Relaxed structures: Ba2PbSn2O7

In Ba2PbSn2O7 at 10 GPa, every Sn atom was replaced by Si, Ge or Zr. Each began in the structure of Ba2PbSn2O7, and the atoms and the lattice relaxed at 10 GPa within its symmetry.

Ba2PbSn2O7 (I4/mmm), at 10 GPa, relaxed in r2SCAN (VASP):
{"group": "I4/mmm", "cell": {"a": 4.039, "c": 20.989}, "sites": [["Ba", "4e", 0, 0, 0.1858], ["O", "2b", 0, 0, 0.5], ["O", "4e", 0, 0, 0.3067], ["O", "8g", 0, 0.5, 0.094], ["Pb", "2a", 0, 0, 0], ["Sn", "4e", 0, 0, 0.4043]]}

Ba2PbSi2O7 (I4/mmm), at 10 GPa, relaxed in r2SCAN (VASP):
{"group": "I4/mmm", "cell": {"a": 3.74, "c": 19.921}, "sites": [["Ba", "4e", 0, 0, 0.185], ["O", "2b", 0, 0, 0.5], ["O", "4e", 0, 0, 0.3225], ["O", "8g", 0, 0.5, 0.0904], ["Pb", "2a", 0, 0, 0], ["Si", "4e", 0, 0, 0.41]]}

Ba2PbSi2O7 (I4/mmm), at 10 GPa, relaxed in PBEsol (VASP):
{"group": "I4/mmm", "cell": {"a": 3.724, "c": 19.825}, "sites": [["Ba", "4e", 0, 0, 0.1852], ["O", "2b", 0, 0, 0.5], ["O", "4e", 0, 0, 0.321], ["O", "8g", 0, 0.5, 0.091], ["Pb", "2a", 0, 0, 0], ["Si", "4e", 0, 0, 0.4093]]}

Ba2PbGe2O7 (I4/mmm), at 10 GPa, relaxed in r2SCAN (VASP):
{"group": "I4/mmm", "cell": {"a": 3.848, "c": 20.309}, "sites": [["Ba", "4e", 0, 0, 0.1847], ["Ge", "4e", 0, 0, 0.4075], ["O", "2b", 0, 0, 0.5], ["O", "4e", 0, 0, 0.3155], ["O", "8g", 0, 0.5, 0.092], ["Pb", "2a", 0, 0, 0]]}

Ba2PbGe2O7 (I4/mmm), at 10 GPa, relaxed in PBEsol (VASP):
{"group": "I4/mmm", "cell": {"a": 3.837, "c": 20.172}, "sites": [["Ba", "4e", 0, 0, 0.1847], ["Ge", "4e", 0, 0, 0.4068], ["O", "2b", 0, 0, 0.5], ["O", "4e", 0, 0, 0.3141], ["O", "8g", 0, 0.5, 0.0926], ["Pb", "2a", 0, 0, 0]]}

Ba2PbZr2O7 (I4/mmm), at 10 GPa, relaxed in r2SCAN (VASP):
{"group": "I4/mmm", "cell": {"a": 4.1, "c": 21.255}, "sites": [["Ba", "4e", 0, 0, 0.1863], ["O", "2b", 0, 0, 0.5], ["O", "4e", 0, 0, 0.3052], ["O", "8g", 0, 0.5, 0.0953], ["Pb", "2a", 0, 0, 0], ["Zr", "4e", 0, 0, 0.4033]]}

Ba2PbZr2O7 (I4/mmm), at 10 GPa, relaxed in PBEsol (VASP):
{"group": "I4/mmm", "cell": {"a": 4.079, "c": 21.073}, "sites": [["Ba", "4e", 0, 0, 0.1861], ["O", "2b", 0, 0, 0.5], ["O", "4e", 0, 0, 0.3045], ["O", "8g", 0, 0.5, 0.0958], ["Pb", "2a", 0, 0, 0], ["Zr", "4e", 0, 0, 0.4029]]}
